Relaxed structures from a DFT study of As on Al's site in AlN (P63mc)

They can include metastable forms and reference structures, such as a clean host or a free molecule. Learned potentials proposed many of the starting structures, and made any amorphous part.

A periodic cell (Al79AsN80, charge +2), relaxed in HSE06:
160
Lattice="-12.419 0 0 6.2095 -5.3776 9.9362 -1.5524 13.4439 0" pbc="T T T"
Al -12.375 1.82 0.018
Al -9.306 1.797 0.003
Al -6.219 1.797 0.004
Al -3.151 1.82 0.018
Al -10.861 4.487 0.005
Al -7.762 4.482 0.003
Al -4.665 4.488 0.006
Al -1.554 4.492 0.012
Al -12.421 7.171 0
Al -6.209 7.169 0
Al -3.106 7.17 0.002
Al -4.659 9.849 0.004
Al -1.553 9.849 0.003
Al -12.412 12.545 0.01
Al -9.315 12.549 -0.001
Al -6.218 12.544 0.01
Al -3.106 12.496 0.017
N -10.869 -0.894 1.898
N -7.762 -0.894 1.899
N -4.656 -0.894 1.899
N -1.553 -0.882 1.884
N -9.319 1.79 1.895
N -6.206 1.791 1.896
N -3.094 1.786 1.885
N -0.012 1.786 1.885
N -10.872 4.476 1.899
N -7.761 4.478 1.9
N -4.653 4.476 1.897
N -1.553 4.479 1.898
N -9.316 7.165 1.904
N -6.207 7.169 1.901
N -3.105 7.171 1.898
N -0.003 7.17 1.9
N -10.871 9.862 1.903
N -7.759 9.861 1.904
N -4.655 9.865 1.898
N -1.555 9.865 1.898
Al -9.315 8.962 2.45
Al -10.866 0.896 2.489
Al -7.762 0.9 2.483
Al -4.659 0.896 2.49
Al -1.554 0.898 2.507
Al -9.315 3.584 2.483
Al -6.208 3.584 2.485
Al -3.104 3.588 2.491
Al -0.005 3.587 2.49
Al -10.874 6.269 2.476
Al -7.757 6.269 2.474
Al -4.654 6.271 2.483
Al -1.556 6.274 2.484
Al -6.204 8.961 2.475
Al -3.106 8.962 2.483
Al -0.007 8.962 2.475
Al -10.867 11.658 2.477
Al -7.763 11.657 2.477
Al -4.66 11.654 2.487
Al -1.552 11.654 2.487
N -9.315 -1.793 4.387
N -6.21 -1.793 4.388
N -3.103 -1.789 4.381
N -0.004 -1.789 4.38
N -7.763 0.898 4.381
N -4.656 0.897 4.383
N -1.553 0.897 4.388
N 1.549 0.897 4.382
N -9.316 3.585 4.381
N -6.21 3.586 4.383
N -3.105 3.581 4.383
N -0.001 3.583 4.383
N -7.764 6.276 4.388
N -4.657 6.272 4.382
N -1.554 6.272 4.383
N 1.552 6.275 4.388
N -9.316 8.964 4.368
N -6.212 8.965 4.388
N -3.106 8.964 4.383
N 0 8.964 4.388
Al -9.315 7.171 4.888
Al -7.764 9.859 4.889
Al 1.552 9.859 4.889
Al -7.763 -0.886 4.958
Al -4.652 -0.892 4.962
Al -1.553 -0.894 4.975
Al 1.546 -0.892 4.961
Al -9.316 1.794 4.965
Al -6.21 1.795 4.966
Al -3.106 1.794 4.978
Al -0.001 1.793 4.976
Al -7.763 4.475 4.959
Al -4.656 4.479 4.968
Al -1.555 4.478 4.97
Al 1.552 4.475 4.961
Al -6.202 7.165 4.956
Al -3.106 7.169 4.964
Al -0.009 7.165 4.957
Al -4.653 9.864 4.959
Al -1.558 9.864 4.959
N -6.277 -3.623 6.873
N -3.119 -3.581 6.861
N 0.013 -3.581 6.861
N 3.171 -3.623 6.873
N -7.763 -0.896 6.861
N -4.665 -0.911 6.863
N -1.552 -0.898 6.869
N 1.559 -0.912 6.862
N -6.211 1.793 6.865
N -3.106 1.788 6.872
N 0.003 1.79 6.87
N 3.102 1.793 6.864
N -7.772 4.494 6.862
N -4.658 4.48 6.867
N -1.552 4.479 6.868
N 1.56 4.494 6.863
N -9.315 7.247 6.873
N -6.21 7.171 6.861
N -3.105 7.175 6.864
N -0.001 7.171 6.862
Al -3.105 8.964 7.447
As 3.104 8.963 7.45
Al -3.102 -1.788 7.458
Al -0.004 -1.788 7.458
Al -6.217 -1.741 7.466
Al 3.11 -1.741 7.466
Al -7.763 0.911 7.452
Al -4.658 0.899 7.454
Al -1.552 0.897 7.458
Al 1.552 0.898 7.453
Al -6.208 3.584 7.45
Al -3.106 3.581 7.457
Al -0.002 3.582 7.453
Al 3.103 3.581 7.454
Al -7.716 6.254 7.464
Al -4.646 6.266 7.451
Al -1.565 6.266 7.452
Al 1.504 6.253 7.465
Al -6.169 8.934 7.464
Al -0.042 8.933 7.464
N -4.663 -4.481 9.342
N -1.553 -4.48 9.343
N 1.556 -4.482 9.342
N 4.656 -4.48 9.268
N -6.215 -1.796 9.343
N 3.108 -1.796 9.343
N 1.554 0.894 9.348
N 4.655 0.895 9.348
N -6.213 3.588 9.349
N 3.104 3.588 9.349
N -7.764 6.28 9.343
N -4.66 6.277 9.349
N -1.551 6.276 9.349
N 1.553 6.28 9.344
N -3.108 -1.793 9.351
N 0.001 -1.794 9.35
N -4.661 0.894 9.351
N -1.552 0.896 9.355
N -3.106 3.586 9.358
N 0.002 3.587 9.35
Al -3.105 1.789 9.935
Al -4.66 4.482 9.934
Al -1.552 4.481 9.935

A periodic cell (Al79AsN80), relaxed in HSE06:
160
Lattice="-12.419 0 0 6.2095 -5.3776 9.9362 -1.5524 13.4439 0" pbc="T T T"
Al -6.208 1.789 0.004
Al -3.106 1.772 0.024
Al -4.658 4.476 0.003
Al -6.207 7.174 0
Al -3.109 7.176 0.007
Al -7.744 9.871 0.015
Al -1.572 9.871 0.014
Al -12.424 12.547 0.006
Al -9.311 12.547 0.007
Al -4.658 9.833 0.154
N -4.659 11.651 0.241
Al -6.233 12.561 0.158
Al -3.084 12.56 0.156
N -10.853 -0.901 1.902
N -7.776 -0.9 1.904
N -9.314 1.785 1.891
N -6.218 1.811 1.903
N -3.105 1.789 1.921
N 0.008 1.804 1.894
N -10.863 4.478 1.879
N -7.765 4.478 1.879
N -4.658 4.482 1.902
N -1.554 4.474 1.886
N -9.308 7.175 1.881
N -6.219 7.155 1.896
N -3.096 7.155 1.9
N -0.006 7.173 1.885
N -10.867 9.862 1.891
N -7.754 9.864 1.911
N -1.56 9.862 1.91
N -4.766 -0.832 2.041
N -1.445 -0.833 2.039
N -4.657 9.731 2.037
Al -4.658 11.651 2.284
Al -10.865 6.275 2.428
Al -10.869 0.892 2.481
Al -7.76 0.894 2.486
Al -4.676 0.93 2.544
Al -1.535 0.928 2.541
Al -9.309 3.576 2.456
Al -6.215 3.594 2.484
Al -3.106 3.586 2.487
Al 0 3.586 2.461
Al -7.762 6.262 2.461
Al -4.658 6.276 2.486
Al -1.554 6.261 2.465
Al -6.228 8.931 2.537
Al -3.087 8.931 2.539
Al -9.314 8.971 2.465
Al -0.001 8.97 2.466
Al -10.867 11.652 2.49
Al -7.796 11.651 2.543
Al -1.52 11.65 2.542
N -3.105 -1.794 4.335
N 1.553 6.273 4.317
N -9.315 -1.793 4.391
N -6.233 -1.806 4.43
N 0.023 -1.807 4.428
N -7.763 0.896 4.389
N -4.66 0.924 4.43
N -1.55 0.924 4.428
N 1.552 0.896 4.384
N -9.307 3.58 4.355
N -6.214 3.591 4.386
N -3.105 3.594 4.388
N -0.005 3.585 4.359
N -7.76 6.264 4.359
N -4.658 6.276 4.388
N -1.555 6.264 4.362
N -6.234 8.946 4.423
N -3.081 8.946 4.424
N -9.321 8.967 4.362
N 0.006 8.966 4.363
Al -4.643 -0.905 4.931
Al -1.566 -0.905 4.93
Al 1.554 4.482 4.867
Al -9.316 7.169 4.871
Al 0.002 7.168 4.872
Al -4.657 9.872 4.929
Al -7.77 -0.894 4.987
Al 1.558 -0.894 4.986
Al -9.316 1.794 4.96
Al -6.217 1.8 4.985
Al -3.105 1.806 4.994
Al 0.008 1.8 4.977
Al -7.767 4.481 4.958
Al -4.659 4.483 4.97
Al -1.549 4.48 4.96
Al -6.216 7.16 4.977
Al -3.1 7.16 4.978
Al -7.775 9.85 4.987
Al -1.54 9.849 4.989
Al 1.552 9.858 4.962
N 1.553 4.498 6.762
N -9.331 7.16 6.766
N 0.018 7.159 6.769
N -6.224 -3.603 6.883
N -3.104 -3.591 6.853
N 0.015 -3.603 6.883
N 3.104 -3.597 6.867
N -7.772 -0.894 6.882
N -4.658 -0.899 6.855
N -1.549 -0.899 6.853
N 1.559 -0.893 6.88
N -6.22 1.8 6.88
N -3.103 1.802 6.887
N 0.015 1.808 6.874
N 3.097 1.807 6.864
N -7.773 4.487 6.863
N -4.658 4.482 6.87
N -1.542 4.486 6.865
N -6.222 7.16 6.874
N -3.093 7.159 6.875
Al -6.209 -1.793 7.442
Al -3.104 -1.795 7.431
Al -0.001 -1.795 7.444
Al -4.66 0.893 7.442
Al -1.547 0.893 7.44
Al -6.206 8.962 7.447
Al -3.108 8.962 7.449
Al 3.102 -1.799 7.464
Al -7.77 0.9 7.457
Al 1.556 0.897 7.462
Al -6.214 3.591 7.457
Al -3.102 3.592 7.46
Al -0.004 3.588 7.461
Al 3.109 3.587 7.458
Al -7.763 6.268 7.462
Al -4.658 6.272 7.457
Al -1.552 6.267 7.463
As 1.554 6.27 7.488
Al 0.008 8.962 7.47
Al 3.096 8.963 7.467
N -4.658 -4.485 9.347
N -1.551 -4.485 9.35
N -6.214 -1.797 9.342
N -3.104 -1.796 9.337
N 0.004 -1.798 9.344
N -4.66 0.9 9.346
N -1.545 0.899 9.34
N -4.658 6.277 9.349
N 1.556 -4.51 9.36
N 4.65 -4.51 9.357
N 3.101 -1.811 9.359
N 1.555 0.895 9.356
N 4.648 0.899 9.35
N -6.222 3.598 9.353
N -3.094 3.6 9.355
N 0.022 3.602 9.352
N 3.081 3.601 9.35
N -7.789 6.286 9.353
N -1.528 6.286 9.354
Al -6.213 -3.592 9.933
Al -3.105 -3.589 9.93
Al -4.657 -0.902 9.916
Al -1.55 -0.899 9.919
Al 4.653 -0.902 9.927
Al -6.216 1.798 9.923
Al -3.098 1.797 9.917
Al -4.658 4.487 9.934

A periodic cell (Al79AsN80, charge -2), relaxed in HSE06:
160
Lattice="-12.419 0 0 6.2095 -5.3776 9.9362 -1.5524 13.4439 0" pbc="T T T"
Al -10.882 4.454 0.008
Al -9.306 7.133 0.012
Al -12.409 7.175 0.002
Al -4.639 9.889 0.002
Al -6.168 12.557 0.016
Al -12.431 1.727 0.054
Al -3.033 12.596 0.051
As -12.813 12.797 0.227
N -7.773 -0.902 1.903
N -4.661 -0.887 1.913
N -9.35 1.773 1.9
N -6.225 1.782 1.893
N -3.108 1.796 1.899
N -10.875 4.485 1.908
N -7.767 4.468 1.888
N -4.661 4.478 1.878
N -1.562 4.497 1.894
N -9.315 7.156 1.906
N -6.208 7.168 1.884
N -3.104 7.18 1.881
N 0.002 7.186 1.899
N -10.866 9.866 1.899
N -7.764 9.861 1.898
N -4.659 9.868 1.901
N -1.546 9.897 1.892
N -1.583 -0.899 1.961
N -0.017 1.833 1.966
Al -7.787 0.881 2.486
Al -4.663 0.901 2.486
Al -1.555 0.899 2.518
Al -9.326 3.575 2.478
Al -6.213 3.574 2.461
Al -3.104 3.588 2.474
Al -0.017 3.612 2.511
Al -10.872 6.277 2.487
Al -7.758 6.264 2.468
Al -4.653 6.273 2.458
Al -1.552 6.286 2.471
Al -9.32 8.962 2.469
Al -6.211 8.964 2.468
Al -3.097 8.978 2.463
Al 0.002 8.989 2.487
Al -7.77 11.66 2.479
Al -4.677 11.658 2.506
Al -10.902 0.934 2.625
Al -10.852 11.642 2.565
Al -1.599 11.659 2.624
N 1.548 -0.894 2.698
N -6.211 3.573 4.35
N -4.649 6.264 4.347
N -6.196 -1.786 4.376
N -3.131 -1.786 4.398
N -7.77 0.897 4.394
N -4.66 0.901 4.389
N -1.56 0.904 4.42
N -9.312 3.6 4.376
N -3.099 3.586 4.367
N -0.016 3.622 4.411
N -7.751 6.267 4.363
N -1.548 6.279 4.364
N 1.55 6.275 4.379
N -9.308 8.944 4.361
N -6.206 8.962 4.365
N -3.107 8.955 4.351
N -0.004 8.964 4.39
N -9.211 -1.853 4.483
N -0.108 -1.849 4.513
N 1.544 1.02 4.516
Al 1.556 -0.899 4.752
Al -7.753 4.475 4.941
Al -4.66 4.469 4.936
Al -9.309 7.165 4.946
Al -6.194 7.165 4.939
Al -3.101 7.173 4.937
Al -7.77 9.861 4.941
Al -4.647 9.862 4.944
Al -7.735 -0.901 5.008
Al -4.667 -0.896 4.982
Al -1.592 -0.893 5.022
Al -9.301 1.822 5.015
Al -6.214 1.792 4.968
Al -3.113 1.802 4.985
Al -0.025 1.834 5.023
Al -1.567 4.502 4.985
Al 1.554 4.489 4.981
Al 0 7.17 4.977
Al -1.57 9.829 5.012
Al 1.569 9.832 4.997
N -6.22 -3.587 6.824
N -3.081 -3.578 6.826
N 1.552 -0.894 6.81
N -4.664 4.444 6.799
N -7.753 4.462 6.824
N -9.307 7.175 6.827
N -6.182 7.16 6.821
N -3.076 7.191 6.801
N 0.003 -3.609 6.899
N 3.101 -3.606 6.883
N -7.741 -0.891 6.9
N -4.663 -0.905 6.883
N -1.574 -0.884 6.908
N -6.206 1.787 6.867
N -3.113 1.797 6.879
N -0.022 1.815 6.911
N 3.126 1.807 6.903
N -1.563 4.492 6.882
N 1.562 4.49 6.881
N 0.01 7.16 6.872
Al 0.014 -1.788 7.408
Al 3.09 -1.788 7.408
Al 1.552 0.883 7.408
Al -6.198 3.589 7.44
Al -4.608 6.245 7.424
Al -7.743 6.266 7.374
Al -6.196 8.963 7.368
Al 3.109 8.959 7.449
Al -6.209 -1.818 7.484
Al -3.111 -1.806 7.467
Al -7.75 0.897 7.472
Al -4.658 0.89 7.463
Al -1.565 0.905 7.477
Al -3.121 3.601 7.481
Al -0.002 3.607 7.473
Al 3.119 3.599 7.467
Al -1.566 6.286 7.481
Al 1.576 6.29 7.476
Al -3.11 8.947 7.453
Al 0.003 8.949 7.471
N -4.661 -4.324 9.2
N -4.295 6.061 9.158
N -7.864 6.206 9.211
N 4.623 -4.456 9.331
N 0.003 -1.802 9.333
N 3.098 -1.782 9.331
N 1.555 0.896 9.331
N -6.192 3.579 9.341
N -1.555 -4.495 9.351
N 1.553 -4.476 9.365
N -6.226 -1.813 9.378
N -3.104 -1.8 9.364
N -4.659 0.874 9.36
N -1.542 0.878 9.368
N 4.666 0.9 9.363
N -3.067 3.507 9.371
N 0.017 3.599 9.365
N 3.117 3.59 9.361
N -1.469 6.287 9.37
N 1.592 6.304 9.373
Al -3.106 -3.607 9.928
Al -0.008 -3.596 9.923
Al 3.098 -3.57 9.926
Al -1.546 -0.914 9.922
Al 1.549 -0.896 9.909
Al 4.653 -0.902 9.928
Al 0.008 1.798 9.918
Al 3.105 1.795 9.918
Al -4.615 4.487 9.919
Al -1.556 4.491 9.929
Al 4.686 4.491 9.923
Al -3.095 7.129 9.922

A periodic cell (Al79AsN80, charge +2), relaxed in DD-r2SCAN (23.6% exact exchange):
160
Lattice="-12.3744 0 0 6.1872 -5.3583 9.9012 -1.5468 13.3956 0" pbc="T T T"
Al -12.33 1.813 0.018
Al -9.273 1.79 0.004
Al -6.197 1.791 0.004
Al -3.14 1.813 0.018
Al -10.822 4.471 0.005
Al -7.734 4.466 0.003
Al -4.648 4.472 0.006
Al -1.548 4.475 0.012
Al -12.376 7.145 0
Al -6.187 7.143 0
Al -3.095 7.144 0.002
Al -4.642 9.814 0.004
Al -1.547 9.814 0.003
Al -12.368 12.5 0.01
Al -9.282 12.504 -0.001
Al -6.195 12.499 0.01
Al -3.094 12.452 0.017
N -10.83 -0.89 1.892
N -7.734 -0.891 1.892
N -4.639 -0.89 1.892
N -1.547 -0.879 1.877
N -9.285 1.784 1.889
N -6.184 1.784 1.889
N -3.083 1.78 1.878
N -0.012 1.78 1.878
N -10.833 4.46 1.892
N -7.734 4.462 1.893
N -4.637 4.461 1.891
N -1.548 4.463 1.892
N -9.283 7.139 1.897
N -6.185 7.144 1.894
N -3.094 7.145 1.891
N -0.003 7.145 1.893
N -10.832 9.827 1.896
N -7.731 9.826 1.897
N -4.638 9.829 1.892
N -1.55 9.829 1.891
Al -9.282 8.93 2.441
Al -10.827 0.893 2.48
Al -7.734 0.897 2.475
Al -4.642 0.893 2.481
Al -1.548 0.894 2.498
Al -9.281 3.571 2.475
Al -6.186 3.572 2.477
Al -3.093 3.575 2.483
Al -0.004 3.574 2.482
Al -10.834 6.247 2.467
Al -7.729 6.246 2.466
Al -4.637 6.249 2.474
Al -1.551 6.252 2.476
Al -6.182 8.929 2.467
Al -3.094 8.929 2.475
Al -0.007 8.93 2.467
Al -10.828 11.616 2.468
Al -7.735 11.615 2.468
Al -4.643 11.612 2.479
Al -1.546 11.612 2.478
N -9.282 -1.787 4.372
N -6.188 -1.787 4.372
N -3.092 -1.782 4.365
N -0.004 -1.783 4.365
N -7.735 0.895 4.365
N -4.639 0.894 4.368
N -1.548 0.894 4.373
N 1.544 0.894 4.366
N -9.282 3.573 4.365
N -6.188 3.574 4.368
N -3.094 3.568 4.367
N -0.001 3.57 4.368
N -4.64 6.25 4.367
N -1.548 6.249 4.367
N -7.737 6.254 4.372
N 1.547 6.253 4.372
N -9.282 8.931 4.353
N -6.19 8.933 4.373
N -3.094 8.932 4.368
N 0.001 8.932 4.372
Al -7.735 -0.883 4.941
Al -4.636 -0.889 4.945
Al 1.54 -0.889 4.944
Al -9.282 1.788 4.948
Al -6.187 1.789 4.949
Al -7.735 4.459 4.942
Al 1.546 4.459 4.944
Al -9.282 7.146 4.872
Al -6.18 7.14 4.939
Al -3.094 7.143 4.947
Al -0.009 7.14 4.94
Al -7.736 9.823 4.873
Al -4.636 9.828 4.942
Al -1.552 9.828 4.942
Al 1.547 9.823 4.873
Al -1.547 -0.891 4.957
Al -3.095 1.787 4.96
Al -0.001 1.786 4.958
Al -4.64 4.463 4.951
Al -1.549 4.462 4.952
N -6.257 -3.611 6.85
N -3.108 -3.568 6.837
N 0.013 -3.569 6.837
N 3.161 -3.611 6.85
N -7.735 -0.893 6.837
N -4.648 -0.908 6.839
N -1.547 -0.895 6.845
N 1.553 -0.908 6.838
N -6.189 1.786 6.841
N -3.095 1.781 6.848
N 0.003 1.784 6.845
N 3.091 1.787 6.84
N -7.744 4.479 6.838
N -4.641 4.465 6.843
N -1.546 4.463 6.844
N 1.555 4.479 6.839
N -6.188 7.146 6.837
N -3.094 7.149 6.84
N -0.001 7.145 6.838
N -9.282 7.224 6.85
Al -3.091 -1.781 7.432
Al -0.003 -1.782 7.432
Al -6.195 -1.735 7.44
Al 3.099 -1.735 7.44
Al -7.735 0.908 7.426
Al -4.641 0.896 7.428
Al -1.547 0.894 7.432
Al 1.546 0.895 7.427
Al -6.186 3.571 7.424
Al -3.094 3.568 7.431
Al -0.002 3.569 7.427
Al 3.092 3.569 7.428
Al -7.688 6.231 7.438
Al -4.629 6.244 7.425
Al -1.559 6.243 7.426
Al 1.499 6.231 7.439
Al -6.147 8.902 7.438
Al -3.094 8.932 7.421
Al -0.042 8.901 7.438
As 3.093 8.931 7.425
N 4.639 -4.464 9.234
N -4.647 -4.465 9.309
N -1.547 -4.464 9.31
N 1.551 -4.465 9.309
N -6.193 -1.79 9.31
N -3.097 -1.787 9.318
N 0.002 -1.787 9.317
N 3.097 -1.79 9.31
N -4.644 0.891 9.318
N -1.547 0.892 9.322
N 1.548 0.891 9.315
N 4.639 0.891 9.315
N -6.19 3.575 9.316
N -3.095 3.573 9.325
N 0.002 3.574 9.317
N 3.093 3.575 9.316
N -7.737 6.258 9.31
N -4.643 6.255 9.316
N -1.546 6.254 9.316
N 1.548 6.258 9.31
Al -3.094 1.783 9.9
Al -4.643 4.465 9.899
Al -1.546 4.465 9.9

A periodic cell (Al79AsN80), relaxed in DD-r2SCAN (23.6% exact exchange):
160
Lattice="-12.3744 0 0 6.1872 -5.3583 9.9012 -1.5468 13.3956 0" pbc="T T T"
Al -6.185 1.782 0.001
Al -3.095 1.765 0.021
Al -4.641 4.46 0
Al -3.098 7.151 0.004
Al -7.715 9.837 0.012
Al -1.567 9.836 0.011
Al -12.379 12.502 0.003
Al -9.277 12.502 0.004
Al -4.641 9.801 0.153
N -4.642 11.61 0.247
Al -6.208 12.515 0.157
Al -3.075 12.514 0.155
N -10.814 -0.898 1.893
N -7.748 -0.897 1.894
N -9.281 1.778 1.882
N -6.196 1.805 1.894
N -3.094 1.783 1.911
N 0.008 1.798 1.884
N -10.824 4.462 1.869
N -7.736 4.462 1.87
N -4.641 4.466 1.892
N -1.548 4.458 1.876
N -9.275 7.15 1.871
N -6.196 7.129 1.886
N -3.085 7.13 1.89
N -0.006 7.147 1.875
N -10.828 9.827 1.881
N -7.726 9.829 1.901
N -1.554 9.827 1.9
N -4.751 -0.828 2.032
N -1.438 -0.829 2.031
N -4.64 9.694 2.028
Al -4.641 11.609 2.272
Al -9.275 3.563 2.444
Al 0 3.573 2.449
Al -7.734 6.24 2.449
Al -10.826 6.253 2.415
Al -10.829 0.889 2.47
Al -7.732 0.891 2.474
Al -4.659 0.926 2.533
Al -1.529 0.924 2.53
Al -6.193 3.581 2.472
Al -3.095 3.573 2.476
Al -1.549 6.238 2.453
Al -4.641 6.254 2.474
Al -9.28 8.939 2.453
Al -6.206 8.899 2.526
Al -3.075 8.899 2.528
Al -0.001 8.938 2.455
Al -10.828 11.611 2.479
Al -7.767 11.61 2.532
Al -1.514 11.609 2.53
N -3.094 -1.788 4.319
N -9.274 3.568 4.336
N -0.004 3.572 4.34
N -7.732 6.242 4.341
N -1.549 6.242 4.343
N 1.548 6.25 4.297
N -9.288 8.935 4.343
N 0.006 8.934 4.344
N -9.282 -1.786 4.373
N -6.211 -1.799 4.412
N 0.023 -1.801 4.41
N -7.735 0.893 4.371
N -4.643 0.922 4.412
N -1.544 0.921 4.41
N 1.546 0.893 4.366
N -6.192 3.578 4.368
N -3.094 3.581 4.37
N -4.642 6.254 4.37
N -6.212 8.914 4.405
N -3.069 8.914 4.406
Al 1.549 4.466 4.845
Al -9.283 7.143 4.849
Al 0.002 7.142 4.85
Al -4.627 -0.901 4.911
Al -1.56 -0.902 4.91
Al -9.282 1.788 4.94
Al -7.739 4.465 4.938
Al -4.642 4.467 4.949
Al -1.543 4.465 4.939
Al -4.64 9.836 4.909
Al 1.546 9.823 4.942
Al -7.742 -0.891 4.967
Al 1.553 -0.891 4.966
Al -6.195 1.794 4.965
Al -3.094 1.8 4.974
Al 0.008 1.794 4.957
Al -6.193 7.135 4.956
Al -3.089 7.134 4.957
Al -7.747 9.814 4.967
Al -1.534 9.814 4.968
N 1.548 4.486 6.733
N -9.3 7.132 6.737
N 0.021 7.131 6.739
N -3.093 -3.578 6.826
N 3.093 -3.584 6.84
N -4.642 -0.896 6.828
N -1.543 -0.895 6.827
N 0.015 1.803 6.847
N 3.086 1.802 6.837
N -7.746 4.472 6.836
N -4.642 4.466 6.843
N -1.535 4.47 6.838
N -6.2 7.134 6.847
N -3.081 7.133 6.848
N -6.203 -3.591 6.856
N 0.016 -3.591 6.856
N -7.744 -0.89 6.855
N 1.554 -0.89 6.853
N -6.198 1.794 6.853
N -3.091 1.796 6.86
Al -6.187 -1.787 7.413
Al -3.092 -1.789 7.402
Al 0 -1.788 7.415
Al 3.091 -1.793 7.435
Al -7.742 0.897 7.428
Al -4.643 0.89 7.413
Al -1.541 0.89 7.411
Al 1.55 0.894 7.433
Al -6.192 3.579 7.428
Al -3.091 3.579 7.43
Al -0.003 3.577 7.433
Al 3.097 3.576 7.429
Al -7.736 6.245 7.434
Al -1.545 6.245 7.435
As 1.548 6.248 7.45
Al -4.641 6.25 7.428
Al -6.184 8.93 7.418
Al -3.097 8.929 7.42
Al 0.008 8.93 7.441
Al 3.084 8.93 7.439
N -4.641 -4.469 9.312
N -1.545 -4.468 9.314
N 1.551 -4.495 9.324
N 4.633 -4.495 9.322
N -6.191 -1.791 9.306
N -3.092 -1.789 9.301
N 0.004 -1.792 9.308
N 3.09 -1.804 9.323
N -4.643 0.897 9.31
N -1.539 0.896 9.304
N 1.549 0.892 9.32
N 4.631 0.896 9.314
N -6.2 3.586 9.317
N -3.083 3.587 9.319
N 0.023 3.59 9.316
N 3.07 3.589 9.315
N -7.762 6.264 9.317
N -4.641 6.255 9.313
N -1.521 6.264 9.318
Al -6.19 -3.579 9.895
Al -3.093 -3.576 9.892
Al -4.64 -0.898 9.877
Al -1.544 -0.896 9.881
Al 4.636 -0.899 9.889
Al -6.194 1.792 9.885
Al -3.087 1.791 9.879
Al 0.003 1.791 9.899
Al -4.641 4.471 9.896

A periodic cell (Al79AsN80, charge -2), relaxed in DD-r2SCAN (23.6% exact exchange):
160
Lattice="-12.3744 0 0 6.1872 -5.3583 9.9012 -1.5468 13.3956 0" pbc="T T T"
Al -10.844 4.438 0.011
Al -12.366 7.15 0.005
Al -9.274 7.108 0.015
Al -4.623 9.854 0.005
Al -6.148 12.512 0.019
Al -12.389 1.72 0.056
Al -3.024 12.552 0.054
As -12.777 12.755 0.22
N -7.747 -0.899 1.899
N -4.645 -0.884 1.909
N -9.319 1.766 1.896
N -6.205 1.776 1.889
N -3.098 1.79 1.896
N -10.837 4.469 1.905
N -7.741 4.452 1.884
N -4.645 4.462 1.875
N -1.558 4.48 1.89
N -9.282 7.131 1.902
N -6.187 7.143 1.88
N -3.094 7.154 1.877
N 0.001 7.161 1.895
N -10.828 9.832 1.895
N -7.737 9.826 1.894
N -4.643 9.833 1.898
N -1.541 9.863 1.888
N -1.578 -0.895 1.958
N -0.018 1.825 1.962
Al -7.76 0.878 2.48
Al -4.648 0.897 2.48
Al -1.551 0.896 2.514
Al -9.294 3.561 2.472
Al -6.192 3.561 2.455
Al -3.094 3.575 2.468
Al -0.017 3.597 2.505
Al -7.732 6.242 2.462
Al -10.834 6.254 2.48
Al -4.637 6.251 2.452
Al -1.548 6.263 2.465
Al -9.288 8.93 2.463
Al -6.189 8.932 2.462
Al -3.086 8.946 2.457
Al 0.001 8.958 2.481
Al -7.743 11.618 2.473
Al -4.66 11.616 2.5
Al -10.863 0.929 2.621
Al -10.815 11.601 2.562
Al -1.592 11.618 2.62
N 1.542 -0.891 2.701
N -6.189 3.56 4.337
N -7.724 6.244 4.35
N -4.633 6.241 4.334
N -9.276 8.911 4.349
N -3.097 8.922 4.339
N -6.175 -1.779 4.364
N -3.121 -1.779 4.385
N -7.743 0.894 4.381
N -4.644 0.897 4.376
N -1.556 0.901 4.408
N -9.279 3.587 4.363
N -3.089 3.573 4.355
N -0.017 3.609 4.398
N -1.543 6.257 4.351
N 1.543 6.252 4.365
N -6.185 8.93 4.352
N -0.005 8.932 4.377
N -9.177 -1.848 4.473
N -0.11 -1.844 4.502
N 1.537 1.019 4.505
Al 1.549 -0.896 4.736
Al -7.726 4.459 4.927
Al -4.644 4.453 4.922
Al -9.276 7.14 4.93
Al -6.172 7.139 4.924
Al -3.09 7.147 4.923
Al -7.743 9.826 4.926
Al -4.631 9.827 4.93
Al -7.708 -0.898 4.994
Al -4.651 -0.893 4.968
Al -1.587 -0.89 5.008
Al -9.269 1.816 5.001
Al -6.192 1.785 4.954
Al -3.103 1.796 4.97
Al -0.025 1.827 5.009
Al -1.562 4.486 4.97
Al 1.547 4.473 4.966
Al -0.001 7.144 4.961
Al -1.565 9.793 4.998
Al 1.562 9.797 4.983
N -6.199 -3.574 6.802
N -3.072 -3.565 6.805
N 1.545 -0.891 6.791
N -6.184 1.781 6.845
N -7.726 4.446 6.803
N -4.647 4.428 6.778
N -9.275 7.149 6.805
N -6.161 7.134 6.798
N 0.009 7.135 6.85
N -3.065 7.164 6.78
N 0.001 -3.597 6.877
N 3.089 -3.594 6.862
N -7.714 -0.887 6.879
N -4.648 -0.901 6.861
N -1.57 -0.881 6.887
N -3.103 1.789 6.857
N -0.023 1.809 6.89
N 3.114 1.801 6.882
N -1.558 4.476 6.86
N 1.555 4.474 6.859
Al -7.717 6.244 7.348
Al -6.176 8.93 7.342
Al -3.101 -1.799 7.444
Al 0.013 -1.782 7.385
Al 3.078 -1.781 7.385
Al -7.724 0.894 7.448
Al -4.643 0.887 7.439
Al 1.545 0.88 7.385
Al -6.177 3.576 7.417
Al 3.107 3.586 7.443
Al -4.592 6.223 7.402
Al -3.1 8.914 7.43
Al 0.002 8.917 7.448
Al 3.096 8.927 7.426
Al -6.188 -1.812 7.46
Al -1.56 0.901 7.453
Al -3.11 3.587 7.457
Al -0.003 3.594 7.45
Al -1.56 6.263 7.456
Al 1.57 6.268 7.452
N -4.279 6.038 9.128
N -4.648 -4.311 9.168
N -7.838 6.186 9.178
N -1.552 -4.48 9.32
N 1.546 -4.46 9.334
N 4.603 -4.439 9.3
N -6.204 -1.807 9.348
N -3.095 -1.796 9.334
N 0.001 -1.795 9.303
N 3.085 -1.775 9.302
N -4.644 0.871 9.33
N -1.538 0.875 9.338
N 1.548 0.894 9.302
N 4.648 0.897 9.333
N -3.056 3.495 9.34
N -6.171 3.567 9.31
N 0.017 3.586 9.335
N 3.106 3.579 9.33
N -1.464 6.264 9.339
N 1.585 6.281 9.342
Al -3.098 -3.597 9.896
Al -0.01 -3.583 9.891
Al 3.085 -3.557 9.894
Al -1.542 -0.911 9.89
Al 1.542 -0.893 9.877
Al 4.636 -0.899 9.896
Al 0.006 1.791 9.886
Al 3.093 1.789 9.885
Al -4.599 4.471 9.887
Al -1.551 4.475 9.897
Al 4.669 4.477 9.891
Al -3.084 7.103 9.89
